Relaxed surfaces of GaMo4Se8 (F-43m)

Miller indices refer to the conventional cell with roughly a = 10.2 Å. A slab's termination, or an adsorbate's site, needn't be the most stable one. Unless it was free, the lattice is the bulk crystal's, which may come from another functional.

A (211) slab (5 Ga, 20 Mo and 40 Se atoms, net moment 4.9 μB), relaxed in r2SCAN with the first 29 atoms held:
65
Lattice="7.2507 0 0 0.1041 17.8542 0 0 0 26.754" pbc="T T F"
Se 0.043 3.779 11.141
Se 0.086 12.724 11.176
Mo 0.103 8.33 11.451
Mo 2.259 14.283 11.83
Mo 5.152 14.28 11.768
Se 1.988 0.817 11.94
Se 5.29 0.818 11.945
Se 2.035 9.775 11.943
Se 5.376 9.728 11.955
Se 7.258 6.493 13.089
Mo 0.062 10.727 13.072
Se 7.337 15.425 13.073
Ga 0.119 17.842 13.063
Se 3.716 15.675 13.222
Se 3.656 6.765 13.256
Mo 3.673 2.371 13.532
Mo 1.471 8.322 13.848
Mo 5.829 8.325 13.911
Se 1.694 3.769 14.035
Se 5.605 3.817 14.023
Se 1.712 12.714 14.026
Se 5.662 12.713 14.02
Ga 3.689 11.884 15.144
Se 3.577 0.535 15.17
Mo 3.632 4.769 15.152
Se 3.656 9.467 15.154
Se 7.225 0.807 15.337
Se 7.286 9.717 15.303
Mo 0.096 14.267 15.613
Mo 0.025 2.663 7.553
Se 2.012 4.04 7.766
Se 5.301 4.056 7.783
Se 0.021 0.594 8.785
Se 3.648 0.886 9.07
Mo 0.039 4.89 9.074
Mo 3.693 14.422 9.619
Mo 1.525 2.425 9.704
Mo 5.783 2.431 9.712
Se 1.644 6.885 9.784
Se 5.717 6.882 9.81
Se 5.711 15.746 9.776
Se 1.687 15.751 9.844
Ga 3.678 6.067 10.92
Se 3.694 12.4 10.939
Se 3.658 3.601 10.965
Mo 3.72 16.728 10.977
Mo 2.14 2.353 16.024
Mo 5.017 2.386 15.96
Se 2.005 15.766 16.029
Se 5.42 15.754 16.02
Se 1.979 6.753 16.069
Se 5.267 6.761 16.096
Ga 7.249 5.615 16.388
Se 7.208 3.476 17.255
Mo 7.329 16.703 17.271
Se 3.57 3.804 17.438
Se 7.32 12.475 17.351
Se 3.694 12.814 17.421
Mo 1.558 14.369 17.935
Mo 5.825 14.362 17.935
Se 1.613 0.786 18.228
Se 5.553 0.789 18.195
Ga 3.693 17.482 18.546
Se 3.695 15.289 19.348
Se 7.312 15.604 19.512
